Relaxed structures: MgTl2SiTeSe3

In MgTl2SiTeSe3, every Tl atom was replaced by K, In or Cs. Each began in the structure of MgTl2SiTeSe3, and the atoms and the lattice relaxed within its symmetry.

MgTl2SiTeSe3 (Cm), relaxed in PBEsol (GPAW):
{"group": "Cm", "cell": {"a": 6.596, "b": 11.57, "c": 6.426, "beta": 119.01}, "sites": [["Mg", "2a", 0.4913, 0.5, 0.9665], ["Se", "2a", 0.0493, 0.5, 0.6783], ["Se", "4b", 0.2843, 0.1605, 0.0045], ["Si", "2a", 0.4914, 0, 0.0047], ["Te", "2a", 0.3978, 0.5, 0.3566], ["Tl", "4b", 0.2508, 0.2344, 0.4925]]}

MgK2SiTeSe3 (Cm), relaxed in r2SCAN (VASP):
{"group": "Cm", "cell": {"a": 6.738, "b": 11.715, "c": 6.637, "beta": 119.29}, "sites": [["K", "4b", 0.2512, 0.2414, 0.5004], ["Mg", "2a", 0.4975, 0.5, 0.9793], ["Se", "2a", 0.0602, 0.5, 0.6892], ["Se", "4b", 0.2823, 0.1557, 0.9983], ["Si", "2a", 0.4887, 0, 0.9954], ["Te", "2a", 0.3866, 0.5, 0.3388]]}

MgCs2SiTeSe3 (Cm), relaxed in r2SCAN (VASP):
{"group": "Cm", "cell": {"a": 6.948, "b": 12.819, "c": 6.953, "beta": 118.98}, "sites": [["Cs", "4b", 0.2553, 0.2388, 0.4982], ["Mg", "2a", 0.4977, 0.5, 0.984], ["Se", "2a", 0.0693, 0.5, 0.7098], ["Se", "4b", 0.2802, 0.1401, 0.9964], ["Si", "2a", 0.4881, 0, 0.9955], ["Te", "2a", 0.3741, 0.5, 0.3215]]}

MgK2SiTeSe3 (Cm), held on the lattice of MgTl2SiTeSe3, relaxed in PBEsol (GPAW):
{"group": "Cm", "cell": {"a": 6.595, "b": 11.571, "c": 6.426, "beta": 119.01}, "sites": [["K", "4b", 0.2519, 0.2416, 0.4999], ["Mg", "2a", 0.4945, 0.5, 0.9732], ["Se", "2a", 0.0541, 0.5, 0.6754], ["Se", "4b", 0.2824, 0.1599, 0.0015], ["Si", "2a", 0.4896, 0, 0.9979], ["Te", "2a", 0.3932, 0.5, 0.3507]]}

MgK2SiTeSe3 (Cm), held on the lattice of MgTl2SiTeSe3, relaxed in r2SCAN (VASP):
{"group": "Cm", "cell": {"a": 6.639, "b": 11.894, "c": 6.608, "beta": 118.31}, "sites": [["K", "4b", 0.2527, 0.2393, 0.4991], ["Mg", "2a", 0.496, 0.5, 0.9781], ["Se", "2a", 0.0615, 0.5, 0.6892], ["Se", "4b", 0.2816, 0.1544, 0.999], ["Si", "2a", 0.4888, 0, 0.9968], ["Te", "2a", 0.3851, 0.5, 0.3397]]}
